Relaxed structures from a DFT study of O at the coincidence interface of Ir(111) with β-Si3N4(0001)

They can include metastable forms and reference structures, such as a clean host or a free molecule. Learned potentials proposed many of the starting structures, and made any amorphous part.

A periodic cell (Ir124N96OSi72), relaxed in r2SCAN with the first 67 atoms held:
293
Lattice="13.5935 0 0 -6.7967 11.7723 0 -0.6622 -0.2067 22.9038" pbc="T T T"
Ir -0.175 1.789 1.442
Ir 5.171 1.795 1.435
Ir 10.735 1.868 1.389
Ir 0.954 4.197 1.37
Ir -2.969 6.338 1.383
Ir -3.002 11.196 1.44
Ir -0.253 11.193 1.434
Ir 9.219 4.051 1.47
Ir 7.773 6.46 1.53
Ir -0.32 6.565 1.455
Ir 2.485 6.605 1.521
Ir 5.256 11.116 1.526
Ir -1.621 4.132 1.635
Ir 3.691 4.161 1.587
Ir 6.486 4.155 1.584
Ir -4.312 8.729 1.578
Ir 1.13 8.877 1.57
Ir 3.842 8.855 1.643
Ir -5.702 11.151 1.582
Ir 2.544 11.29 1.57
Ir 2.469 1.737 1.694
Ir 7.839 1.787 1.68
Ir 5.148 6.513 1.658
Ir 6.515 8.815 1.656
Ir -1.596 8.893 1.679
Si 2.797 -0.15 20.997
N 4.523 0.003 20.964
N 11.264 1.145 21
N 2.027 1.412 20.97
N 6.979 1.462 20.963
Si 5.244 1.575 20.997
N 0.154 5.288 21.009
N 8.917 5.367 21.014
N -2.249 8.92 20.965
N 1.953 9.21 21.017
N 6.962 9.413 21.047
Si -1.275 10.36 20.984
Si -1.239 2.528 21.108
Si 9.57 3.732 21.108
N 4.636 4.958 21.062
Si -1.589 5.54 21.111
Si 5.614 6.447 21.135
Si 2.742 7.613 21.112
Si 5.185 9.518 21.121
N -2.284 3.933 21.216
N 4.514 7.858 21.194
N 8.872 -0.081 22.366
Si 10.645 0.282 22.378
Si 7.887 1.444 22.43
Si 1.595 2.211 22.436
N 4.719 2.359 22.413
N 2.426 3.825 22.381
Si 4.23 4.003 22.446
Si 1.222 5.179 22.379
Si 8.481 6.345 22.387
N 6.786 6.453 22.375
N 2.162 6.594 22.355
N -4.546 8.063 22.375
Si -2.733 8.147 22.429
Si -5.604 9.538 22.435
Si 1.342 10.043 22.408
N -0.333 10.408 22.403
N 4.593 10.528 22.363
N -4.419 10.777 22.409
N -0.151 2.511 22.5
N 9.013 2.805 22.5
N -2.12 6.487 22.5
Ir 11.982 1.026 3.635
Ir 1.073 5.699 3.637
Ir 9.273 5.689 3.647
Ir 3.859 0.971 3.748
Ir 6.494 0.972 3.747
Ir 5.145 3.345 3.75
Ir -4.331 10.393 3.748
Ir 1.1 10.447 3.742
Ir 1.086 0.984 3.816
Ir 9.258 1.026 3.829
Ir -0.259 3.342 3.781
Ir 2.429 3.345 3.829
Ir 7.9 3.369 3.787
Ir 10.621 3.363 3.801
Ir -1.615 5.71 3.804
Ir 3.771 5.713 3.783
Ir 6.527 5.688 3.789
Ir -2.97 8.036 3.813
Ir 7.906 8.031 3.773
Ir -0.254 8.058 3.781
Ir 2.431 8.081 3.775
Ir 5.167 8.065 3.826
Ir 6.549 10.423 3.801
Ir -1.627 10.462 3.754
Ir 3.835 10.451 3.769
Ir -0.281 0.208 6.013
Ir 2.447 0.208 6.001
Ir 5.17 0.213 6.012
Ir 7.896 0.223 5.967
Ir 10.64 0.213 5.973
Ir -1.624 2.55 5.97
Ir 1.079 2.56 6.003
Ir 3.81 2.554 5.983
Ir 6.538 2.565 5.975
Ir 9.267 2.598 5.999
Ir -2.99 4.938 5.98
Ir -0.242 4.91 5.958
Ir 2.449 4.935 5.971
Ir 5.149 4.904 5.97
Ir 7.884 4.941 5.988
Ir -4.362 7.269 5.958
Ir -1.611 7.27 5.983
Ir 1.115 7.284 5.99
Ir 3.792 7.285 6.01
Ir 6.522 7.268 6.017
Ir -5.698 9.63 5.983
Ir -2.987 9.623 5.978
Ir -0.276 9.644 5.988
Ir 2.447 9.649 5.979
Ir 5.177 9.635 6.026
Ir -1.604 4.155 8.15
Ir -0.246 6.502 8.148
Ir 2.474 1.754 8.243
Ir 5.195 1.773 8.196
Ir 7.918 1.808 8.176
Ir 10.651 1.806 8.204
Ir 3.796 4.137 8.181
Ir 6.535 4.135 8.176
Ir 1.093 4.151 8.193
Ir 9.265 4.169 8.21
Ir -3.053 6.546 8.211
Ir 5.146 6.466 8.184
Ir -4.348 8.836 8.229
Ir 3.781 8.838 8.194
Ir 6.508 8.845 8.225
Ir -1.631 8.873 8.206
Ir 1.073 8.854 8.163
Ir -5.731 11.223 8.217
Ir -2.957 11.17 8.175
Ir -0.25 11.223 8.227
Ir 2.468 11.212 8.158
Ir -0.267 1.765 8.254
Ir 2.416 6.496 8.345
Ir 7.896 6.525 8.257
Ir 5.163 11.172 8.326
Ir -1.671 5.818 10.243
Ir 3.93 0.88 10.338
Ir 9.31 1.035 10.314
Ir 2.452 3.338 10.341
Ir -0.345 7.997 10.322
Ir 5.062 7.988 10.332
Ir -4.381 10.442 10.321
Ir 6.725 1.068 10.4
Ir -0.231 3.266 10.417
Ir 5.204 3.283 10.415
Ir 7.969 3.395 10.418
Ir 10.693 3.434 10.409
Ir 6.518 5.684 10.38
Ir 1.255 10.522 10.353
Ir 11.913 0.949 10.473
Ir 1.173 1.049 10.51
Ir 0.964 5.636 10.539
Ir 3.809 5.558 10.476
Ir 9.204 5.801 10.505
Ir 7.819 8.109 10.496
Ir -3.001 8.185 10.487
Ir 6.571 10.429 10.507
Ir 2.3 8.011 10.666
Ir 3.806 10.348 10.666
O -0.488 9.91 11.111
N 2.199 9.665 11.972
N 4.436 0.058 12.328
Si 5.196 1.761 12.378
N -2.409 8.914 12.416
N 7.017 9.301 12.355
Si 5.252 9.514 12.445
Si -1.374 10.281 12.422
Si -4.139 11.5 12.423
N 11.574 1.086 12.503
N 1.809 1.226 12.492
N 6.84 1.304 12.479
Si -1.17 2.566 12.494
Si 9.384 3.755 12.452
N -2.389 3.861 12.502
N 0.162 5.404 12.508
N 9.002 5.412 12.527
Si -1.562 5.512 12.492
Si 5.792 6.302 12.469
Si 3.228 6.895 12.5
N 4.784 7.814 12.467
N 4.265 5.392 12.639
N 9.084 0.036 13.697
Si 1.561 10.208 13.652
Si 10.867 0.205 13.782
Si 7.967 1.407 13.768
Si 1.494 2.276 13.811
N 4.704 2.577 13.84
N 2.216 3.896 13.756
N -4.57 7.859 13.822
Si -2.823 8.029 13.809
Si -5.577 9.284 13.809
N -0.238 10.293 13.765
N -0.215 2.585 13.937
N 8.954 2.865 13.872
Si 3.929 4.156 13.861
Si 1.168 5.323 13.862
Si 8.395 6.243 13.875
N 6.643 6.312 13.946
N -2.082 6.421 13.886
N 2.247 6.734 13.905
N 4.766 10.35 13.881
N -4.547 10.677 13.895
N 2.021 9.304 15.147
N 4.525 0.004 15.193
Si 5.238 1.641 15.249
N 4.52 7.837 15.248
Si -1.224 10.321 15.236
N 11.33 1.045 15.272
N 2.013 1.434 15.276
N 6.999 1.436 15.254
Si -1.246 2.499 15.321
Si 9.529 3.733 15.298
N -2.299 3.923 15.281
N 4.507 4.971 15.313
N 0.191 5.381 15.315
N 8.843 5.358 15.325
Si -1.577 5.551 15.315
Si 5.565 6.392 15.325
Si 2.742 7.679 15.266
N -2.268 8.884 15.261
N 7.006 9.286 15.267
Si 5.249 9.463 15.299
Si -4.046 11.59 15.28
Si 1.538 10.152 16.639
N 9.05 0 16.669
Si 10.816 0.186 16.699
Si 8 1.434 16.687
Si 1.524 2.311 16.709
N 4.755 2.498 16.703
N 9.032 2.88 16.741
N 2.246 3.938 16.718
Si 4.013 4.113 16.741
Si 1.203 5.381 16.729
Si 8.328 6.227 16.739
N 2.225 6.841 16.722
N -4.548 7.851 16.725
Si -2.782 8.039 16.703
Si -5.593 9.284 16.713
N -0.231 10.31 16.672
N 4.75 10.334 16.731
N -4.561 10.734 16.716
N -0.246 2.48 16.755
N -2.053 6.419 16.753
N 6.555 6.396 16.761
N 4.519 0.002 18.111
N 11.324 1.04 18.146
N 2.01 1.443 18.147
N 7.013 1.454 18.133
Si 5.24 1.625 18.137
N -2.264 8.888 18.137
N 2.016 9.289 18.11
Si -1.229 10.337 18.118
Si -4.047 11.591 18.144
Si -1.241 2.489 18.192
Si 9.544 3.741 18.186
N -2.283 3.927 18.21
N 4.531 4.972 18.181
N 0.208 5.392 18.167
N 8.804 5.355 18.175
Si -1.561 5.551 18.193
Si 5.562 6.423 18.203
Si 2.75 7.671 18.17
N 4.514 7.854 18.195
N 7.001 9.311 18.161
Si 5.23 9.477 18.184
N 9.051 -0.001 19.612
Si 10.817 0.193 19.584
Si 8.012 1.446 19.569
Si 1.521 2.317 19.581
N -0.252 2.48 19.637
N 4.749 2.494 19.576
N 9.041 2.895 19.634
N 2.255 3.942 19.642
Si 4.038 4.116 19.621
Si 1.202 5.377 19.597
Si 8.321 6.228 19.603
N -2.046 6.414 19.637
N 6.561 6.428 19.633
N 2.25 6.806 19.607
N -4.558 7.858 19.635
Si -2.783 8.032 19.574
Si -5.605 9.31 19.605
Si 1.523 10.14 19.565
N -0.236 10.329 19.555
N 4.729 10.343 19.615
N -4.552 10.736 19.579

A periodic cell (Ir124N96OSi72), relaxed in r2SCAN with the first 67 atoms held:
293
Lattice="13.5935 0 0 -6.7967 11.7723 0 -0.6622 -0.2067 22.9038" pbc="T T T"
Ir -0.175 1.789 1.442
Ir 5.171 1.795 1.435
Ir 10.735 1.868 1.389
Ir 0.954 4.197 1.37
Ir -2.969 6.338 1.383
Ir -3.002 11.196 1.44
Ir -0.253 11.193 1.434
Ir 9.219 4.051 1.47
Ir 7.773 6.46 1.53
Ir -0.32 6.565 1.455
Ir 2.485 6.605 1.521
Ir 5.256 11.116 1.526
Ir -1.621 4.132 1.635
Ir 3.691 4.161 1.587
Ir 6.486 4.155 1.584
Ir -4.312 8.729 1.578
Ir 1.13 8.877 1.57
Ir 3.842 8.855 1.643
Ir -5.702 11.151 1.582
Ir 2.544 11.29 1.57
Ir 2.469 1.737 1.694
Ir 7.839 1.787 1.68
Ir 5.148 6.513 1.658
Ir 6.515 8.815 1.656
Ir -1.596 8.893 1.679
Si 2.797 -0.15 20.997
N 4.523 0.003 20.964
N 11.264 1.145 21
N 2.027 1.412 20.97
N 6.979 1.462 20.963
Si 5.244 1.575 20.997
N 0.154 5.288 21.009
N 8.917 5.367 21.014
N -2.249 8.92 20.965
N 1.953 9.21 21.017
N 6.962 9.413 21.047
Si -1.275 10.36 20.984
Si -1.239 2.528 21.108
Si 9.57 3.732 21.108
N 4.636 4.958 21.062
Si -1.589 5.54 21.111
Si 5.614 6.447 21.135
Si 2.742 7.613 21.112
Si 5.185 9.518 21.121
N -2.284 3.933 21.216
N 4.514 7.858 21.194
N 8.872 -0.081 22.366
Si 10.645 0.282 22.378
Si 7.887 1.444 22.43
Si 1.595 2.211 22.436
N 4.719 2.359 22.413
N 2.426 3.825 22.381
Si 4.23 4.003 22.446
Si 1.222 5.179 22.379
Si 8.481 6.345 22.387
N 6.786 6.453 22.375
N 2.162 6.594 22.355
N -4.546 8.063 22.375
Si -2.733 8.147 22.429
Si -5.604 9.538 22.435
Si 1.342 10.043 22.408
N -0.333 10.408 22.403
N 4.593 10.528 22.363
N -4.419 10.777 22.409
N -0.151 2.511 22.5
N 9.013 2.805 22.5
N -2.12 6.487 22.5
Ir 11.977 1.028 3.649
Ir 1.07 5.688 3.631
Ir 9.274 5.683 3.648
Ir 3.86 0.966 3.741
Ir 6.495 0.966 3.745
Ir 5.146 3.34 3.747
Ir -4.33 10.384 3.746
Ir 1.099 10.438 3.743
Ir -1.627 10.458 3.746
Ir 1.072 0.984 3.796
Ir 9.272 1.031 3.808
Ir -0.264 3.341 3.793
Ir 2.425 3.338 3.831
Ir 7.903 3.366 3.792
Ir 10.618 3.363 3.816
Ir -1.616 5.69 3.796
Ir 3.773 5.706 3.782
Ir 6.527 5.682 3.789
Ir -2.969 8.023 3.814
Ir -0.257 8.039 3.778
Ir 7.916 8.017 3.789
Ir 2.423 8.063 3.787
Ir 5.168 8.062 3.818
Ir 3.838 10.448 3.763
Ir 6.548 10.418 3.8
Ir 7.9 0.215 5.943
Ir -0.281 0.198 6.013
Ir 2.435 0.201 5.974
Ir 5.164 0.208 5.992
Ir 10.626 0.195 5.981
Ir -1.629 2.542 5.988
Ir 1.077 2.549 6.005
Ir 3.81 2.55 5.976
Ir 6.544 2.561 5.971
Ir 9.262 2.581 6.013
Ir -2.989 4.931 6.008
Ir -0.251 4.911 5.982
Ir 2.446 4.927 5.971
Ir 5.151 4.898 5.972
Ir 7.888 4.937 5.996
Ir -1.616 7.236 5.979
Ir -4.353 7.258 5.987
Ir 1.11 7.261 5.998
Ir 3.797 7.279 6.006
Ir 6.518 7.264 6.012
Ir -5.698 9.622 5.981
Ir -2.99 9.609 5.969
Ir -0.267 9.614 5.965
Ir 2.458 9.64 5.957
Ir 5.18 9.626 6.024
Ir -1.619 8.789 8.135
Ir -2.985 11.166 8.13
Ir -0.203 11.24 8.15
Ir 2.467 11.191 8.147
Ir 2.472 1.74 8.221
Ir 5.189 1.776 8.172
Ir 7.908 1.788 8.189
Ir 10.638 1.788 8.23
Ir 1.089 4.143 8.202
Ir 3.799 4.128 8.171
Ir 6.537 4.126 8.182
Ir -1.607 4.157 8.18
Ir 9.266 4.168 8.245
Ir -0.285 6.455 8.198
Ir 5.15 6.461 8.18
Ir 1.076 8.825 8.161
Ir 3.78 8.829 8.19
Ir 6.514 8.84 8.224
Ir -5.715 11.208 8.223
Ir -0.273 1.744 8.251
Ir -3.002 6.505 8.284
Ir 2.422 6.482 8.338
Ir 7.895 6.518 8.255
Ir -4.339 8.813 8.252
Ir 5.162 11.17 8.324
Ir -1.503 10.402 10.18
Ir 9.282 0.978 10.332
Ir 2.474 3.306 10.327
Ir -0.298 7.95 10.328
Ir 5.063 7.994 10.329
Ir -4.345 10.446 10.348
Ir 3.928 0.895 10.383
Ir 6.7 0.966 10.438
Ir -0.217 3.253 10.386
Ir 5.207 3.275 10.407
Ir 7.945 3.348 10.432
Ir 10.691 3.428 10.355
Ir 6.505 5.684 10.393
Ir 1.131 10.358 10.353
Ir 11.896 0.949 10.497
Ir 1.163 1.046 10.492
Ir 3.811 5.544 10.476
Ir 1.038 5.59 10.479
Ir 9.139 5.789 10.466
Ir 7.821 8.12 10.507
Ir 6.563 10.428 10.498
Ir 2.303 7.988 10.644
Ir -3.046 8.205 10.636
Ir 3.779 10.354 10.659
O -1.753 6.715 11.221
N 2.151 9.66 11.965
Si 5.171 1.868 12.412
Si 9.404 3.828 12.414
N -2.357 4.044 12.368
N 0.149 5.424 12.429
N 7.005 9.321 12.358
Si 5.236 9.544 12.437
Si -1.453 10.433 12.45
Si -4.215 11.582 12.449
N 4.314 0.242 12.479
N 11.534 1.196 12.51
N 1.687 1.267 12.49
N 6.806 1.367 12.498
Si -1.186 2.674 12.475
N 8.994 5.479 12.501
Si -1.538 5.682 12.47
Si 5.78 6.327 12.471
Si 3.225 6.924 12.501
N 4.775 7.842 12.467
N -2.423 9.011 12.529
N 4.248 5.425 12.645
Si 1.538 10.247 13.636
N 9.072 0.078 13.667
N 2.189 3.939 13.745
N -0.254 10.359 13.747
Si 10.856 0.259 13.773
Si 7.966 1.463 13.755
Si 1.449 2.327 13.809
N 8.983 2.915 13.838
Si 1.129 5.356 13.821
Si -5.595 9.316 13.815
N -0.251 2.665 13.936
N 4.706 2.667 13.878
Si 3.899 4.214 13.883
N 6.63 6.341 13.949
Si 8.382 6.282 13.872
N -2.082 6.469 13.915
N 2.216 6.769 13.887
N -4.582 7.896 13.852
Si -2.836 8.072 13.868
N 4.76 10.399 13.869
N -4.593 10.725 13.905
N 1.999 9.339 15.132
N 4.515 0.047 15.205
N 7.001 1.489 15.247
N 4.499 7.876 15.236
Si -1.235 10.361 15.24
N 11.319 1.077 15.273
N 1.991 1.474 15.265
Si 5.234 1.69 15.256
Si -1.267 2.538 15.323
Si 9.521 3.769 15.287
N -2.315 3.958 15.278
N 4.476 5.028 15.332
N 0.177 5.414 15.297
N 8.832 5.39 15.317
Si -1.589 5.579 15.322
Si 5.55 6.433 15.329
Si 2.718 7.711 15.252
N -2.276 8.925 15.303
N 6.988 9.309 15.271
Si 5.234 9.501 15.291
Si -4.063 11.629 15.282
Si 1.53 10.18 16.634
N 9.043 0.027 16.661
Si 10.808 0.211 16.698
Si 7.996 1.463 16.682
Si 1.512 2.339 16.708
N 4.749 2.531 16.715
N 9.027 2.907 16.73
N 2.235 3.964 16.716
Si 4 4.144 16.75
Si 1.192 5.407 16.712
Si 8.32 6.252 16.739
N 2.209 6.87 16.709
N -4.555 7.876 16.735
Si -2.789 8.063 16.727
Si -5.604 9.308 16.712
N -0.236 10.343 16.672
N 4.739 10.359 16.73
N -4.574 10.762 16.714
N -0.258 2.506 16.754
N -2.062 6.44 16.764
N 6.546 6.423 16.762
Si 2.744 -0.164 18.144
N 4.514 0.02 18.113
N 11.319 1.055 18.149
N 2.003 1.461 18.141
N 7.01 1.472 18.13
Si 5.236 1.643 18.139
N 2.011 9.308 18.102
Si -1.233 10.357 18.122
Si -1.247 2.504 18.194
Si 9.539 3.757 18.182
N -2.288 3.941 18.211
N 4.524 4.991 18.191
N 0.204 5.407 18.159
N 8.798 5.37 18.171
Si -1.565 5.564 18.195
Si 5.555 6.44 18.206
Si 2.741 7.687 18.163
N 4.507 7.87 18.19
N -2.266 8.906 18.155
N 6.993 9.328 18.161
Si 5.223 9.492 18.18
N 9.049 0.006 19.61
Si 10.814 0.2 19.583
Si 8.01 1.454 19.566
Si 1.518 2.324 19.582
N -0.254 2.487 19.637
N 4.747 2.501 19.581
N 9.039 2.904 19.629
N 2.252 3.949 19.642
Si 4.034 4.124 19.624
Si 1.199 5.385 19.591
Si 8.319 6.235 19.605
N -2.048 6.419 19.641
N 6.558 6.436 19.634
N 2.246 6.816 19.601
N -4.561 7.864 19.637
Si -2.786 8.038 19.58
Si -5.608 9.319 19.603
Si 1.522 10.148 19.565
N -0.237 10.339 19.556
N 4.725 10.35 19.616
N -4.556 10.745 19.576

A periodic cell (Ir124N96OSi72), relaxed in r2SCAN with the first 67 atoms held:
293
Lattice="13.5935 0 0 -6.7967 11.7723 0 -0.6622 -0.2067 22.9038" pbc="T T T"
Ir -0.175 1.789 1.442
Ir 5.171 1.795 1.435
Ir 10.735 1.868 1.389
Ir 0.954 4.197 1.37
Ir -2.969 6.338 1.383
Ir -3.002 11.196 1.44
Ir -0.253 11.193 1.434
Ir 9.219 4.051 1.47
Ir 7.773 6.46 1.53
Ir -0.32 6.565 1.455
Ir 2.485 6.605 1.521
Ir 5.256 11.116 1.526
Ir -1.621 4.132 1.635
Ir 3.691 4.161 1.587
Ir 6.486 4.155 1.584
Ir -4.312 8.729 1.578
Ir 1.13 8.877 1.57
Ir 3.842 8.855 1.643
Ir -5.702 11.151 1.582
Ir 2.544 11.29 1.57
Ir 2.469 1.737 1.694
Ir 7.839 1.787 1.68
Ir 5.148 6.513 1.658
Ir 6.515 8.815 1.656
Ir -1.596 8.893 1.679
Si 2.797 -0.15 20.997
N 4.523 0.003 20.964
N 11.264 1.145 21
N 2.027 1.412 20.97
N 6.979 1.462 20.963
Si 5.244 1.575 20.997
N 0.154 5.288 21.009
N 8.917 5.367 21.014
N -2.249 8.92 20.965
N 1.953 9.21 21.017
N 6.962 9.413 21.047
Si -1.275 10.36 20.984
Si -1.239 2.528 21.108
Si 9.57 3.732 21.108
N 4.636 4.958 21.062
Si -1.589 5.54 21.111
Si 5.614 6.447 21.135
Si 2.742 7.613 21.112
Si 5.185 9.518 21.121
N -2.284 3.933 21.216
N 4.514 7.858 21.194
N 8.872 -0.081 22.366
Si 10.645 0.282 22.378
Si 7.887 1.444 22.43
Si 1.595 2.211 22.436
N 4.719 2.359 22.413
N 2.426 3.825 22.381
Si 4.23 4.003 22.446
Si 1.222 5.179 22.379
Si 8.481 6.345 22.387
N 6.786 6.453 22.375
N 2.162 6.594 22.355
N -4.546 8.063 22.375
Si -2.733 8.147 22.429
Si -5.604 9.538 22.435
Si 1.342 10.043 22.408
N -0.333 10.408 22.403
N 4.593 10.528 22.363
N -4.419 10.777 22.409
N -0.151 2.511 22.5
N 9.013 2.805 22.5
N -2.12 6.487 22.5
Ir 11.98 1.029 3.638
Ir 1.076 5.692 3.625
Ir 9.276 5.689 3.644
Ir 3.865 0.974 3.743
Ir 6.497 0.972 3.743
Ir -4.332 10.397 3.744
Ir -1.625 10.466 3.738
Ir 1.111 10.452 3.746
Ir 1.072 0.992 3.8
Ir 9.279 1.038 3.81
Ir -0.263 3.343 3.791
Ir 2.428 3.343 3.83
Ir 5.151 3.346 3.75
Ir 7.903 3.369 3.796
Ir 10.616 3.364 3.807
Ir -1.621 5.695 3.795
Ir 3.784 5.707 3.792
Ir 6.529 5.687 3.786
Ir -2.972 8.036 3.807
Ir -0.249 8.047 3.767
Ir 7.907 8.03 3.771
Ir 2.438 8.07 3.762
Ir 5.172 8.065 3.823
Ir 6.55 10.424 3.804
Ir 3.844 10.461 3.764
Ir 7.908 0.219 5.937
Ir -0.262 9.632 5.945
Ir 2.461 9.626 5.947
Ir -0.28 0.21 6.014
Ir 2.438 0.218 5.976
Ir 5.172 0.222 5.992
Ir 10.628 0.21 5.988
Ir -1.629 2.556 5.985
Ir 1.081 2.559 6.01
Ir 3.817 2.558 5.982
Ir 6.553 2.568 5.985
Ir 9.255 2.595 6.025
Ir -2.982 4.943 5.981
Ir -0.228 4.926 5.953
Ir 2.457 4.932 5.972
Ir 5.165 4.9 5.979
Ir 7.887 4.939 5.996
Ir -4.359 7.268 5.953
Ir -1.603 7.269 5.954
Ir 1.129 7.276 5.969
Ir 3.806 7.28 6.012
Ir 6.532 7.266 6.019
Ir -5.695 9.63 5.979
Ir -2.989 9.628 5.956
Ir 5.181 9.635 6.024
Ir -0.247 6.497 8.129
Ir -1.625 8.833 8.12
Ir 1.096 8.846 8.129
Ir -2.984 11.186 8.13
Ir 2.482 11.211 8.15
Ir -0.185 11.256 8.139
Ir 2.474 1.756 8.232
Ir 5.209 1.795 8.195
Ir 7.917 1.819 8.227
Ir 10.624 1.803 8.235
Ir 3.798 4.14 8.174
Ir 6.565 4.121 8.225
Ir -1.599 4.159 8.157
Ir 1.096 4.156 8.191
Ir 9.256 4.174 8.238
Ir 5.157 6.468 8.182
Ir -3.047 6.553 8.198
Ir -4.354 8.837 8.229
Ir 3.793 8.841 8.186
Ir 6.519 8.851 8.225
Ir -5.711 11.225 8.219
Ir -0.276 1.76 8.257
Ir 2.424 6.493 8.338
Ir 7.909 6.512 8.274
Ir 5.172 11.18 8.328
Ir -1.658 5.854 10.244
Ir -1.489 10.423 10.178
Ir 9.24 0.906 10.342
Ir 2.455 3.346 10.331
Ir 10.743 3.53 10.34
Ir -0.276 8.046 10.285
Ir 5.063 7.989 10.334
Ir 1.163 10.377 10.335
Ir -4.342 10.461 10.345
Ir 3.925 0.914 10.405
Ir 6.671 0.983 10.41
Ir -0.211 3.264 10.412
Ir 5.169 3.289 10.381
Ir 6.517 5.725 10.358
Ir 11.895 0.943 10.486
Ir 1.167 1.053 10.501
Ir 3.814 5.561 10.474
Ir 9.222 5.823 10.48
Ir 7.828 8.117 10.508
Ir -2.926 8.222 10.542
Ir 6.581 10.438 10.501
Ir 0.972 5.639 10.555
Ir 3.794 10.352 10.639
Ir 2.308 7.997 10.667
O 9.114 2.718 11.339
N 2.164 9.653 11.965
N 7.019 9.289 12.348
Si 5.18 1.836 12.404
Si 5.25 9.515 12.43
Si -1.439 10.37 12.441
N 4.332 0.193 12.496
N 11.569 1.107 12.509
N 1.694 1.224 12.505
N 6.833 1.398 12.464
Si -1.154 2.572 12.488
N -2.368 3.881 12.47
N 8.885 5.285 12.472
N 0.166 5.418 12.513
Si -1.55 5.533 12.491
Si 5.785 6.297 12.467
Si 3.228 6.895 12.51
N 4.781 7.815 12.47
N -2.338 8.886 12.482
Si -4.2 11.541 12.456
Si 9.461 3.695 12.606
N 4.254 5.396 12.646
Si 1.548 10.216 13.636
N 9.072 0.044 13.679
N -0.245 10.33 13.742
Si 10.861 0.213 13.777
Si 7.951 1.415 13.782
Si 1.468 2.29 13.822
N 2.206 3.904 13.769
Si 8.379 6.191 13.847
N -4.573 7.816 13.801
Si -2.824 8 13.839
Si -5.579 9.255 13.806
N 4.712 2.629 13.877
Si 3.916 4.18 13.885
Si 1.162 5.33 13.871
N 6.632 6.303 13.948
N -2.102 6.393 13.9
N 2.241 6.739 13.91
N 4.764 10.356 13.868
N -4.566 10.662 13.907
N -0.234 2.618 13.952
N 8.959 2.852 13.988
N 2.006 9.311 15.137
N 4.514 0.007 15.21
N 4.512 7.847 15.246
Si -1.233 10.324 15.232
N 11.325 1.042 15.274
N 2.002 1.436 15.276
N 6.984 1.431 15.267
Si 5.225 1.651 15.263
Si -1.26 2.5 15.331
N -2.314 3.92 15.31
N 4.487 4.997 15.334
N 0.183 5.387 15.322
N 8.834 5.354 15.331
Si -1.585 5.541 15.33
Si 5.559 6.404 15.33
Si 2.734 7.688 15.266
N -2.27 8.878 15.273
N 7.002 9.271 15.264
Si 5.246 9.468 15.291
Si -4.059 11.587 15.285
Si 9.518 3.733 15.372
Si 1.531 10.155 16.633
N 9.044 0.002 16.667
Si 10.811 0.186 16.7
Si 7.989 1.43 16.7
Si 1.518 2.313 16.712
N 4.746 2.505 16.717
N 2.238 3.942 16.725
Si 1.197 5.387 16.733
Si 8.322 6.234 16.74
N 2.217 6.848 16.722
N -4.551 7.855 16.725
Si -2.785 8.039 16.715
Si -5.6 9.284 16.712
N -0.237 10.311 16.667
N 4.748 10.336 16.727
N -4.571 10.735 16.721
N -0.252 2.481 16.761
N 9.019 2.876 16.791
Si 4.004 4.122 16.752
N -2.06 6.417 16.762
N 6.55 6.403 16.765
N 4.514 0.002 18.113
N 11.321 1.04 18.148
N 2.006 1.444 18.148
N 7.004 1.448 18.142
Si 5.232 1.625 18.144
N -2.266 8.89 18.143
N 2.013 9.293 18.106
Si -1.232 10.339 18.118
Si -4.052 11.592 18.146
Si -1.245 2.489 18.197
Si 9.539 3.746 18.214
N -2.288 3.928 18.224
N 4.527 4.977 18.19
N 0.204 5.394 18.171
N 8.802 5.36 18.178
Si -1.565 5.551 18.201
Si 5.558 6.427 18.207
Si 2.745 7.674 18.169
N 4.51 7.856 18.194
N 6.997 9.312 18.161
Si 5.227 9.478 18.182
N 9.05 -0.001 19.612
Si 10.816 0.193 19.585
Si 8.01 1.443 19.573
Si 1.519 2.318 19.582
N -0.253 2.48 19.639
N 4.745 2.495 19.581
N 9.036 2.894 19.648
N 2.253 3.943 19.644
Si 4.035 4.118 19.625
Si 1.201 5.379 19.598
Si 8.319 6.232 19.606
N -2.048 6.416 19.641
N 6.559 6.431 19.634
N 2.248 6.808 19.607
N -4.56 7.86 19.636
Si -2.786 8.034 19.578
Si -5.607 9.312 19.605
Si 1.522 10.141 19.564
N -0.237 10.329 19.554
N 4.727 10.343 19.615
N -4.555 10.736 19.58
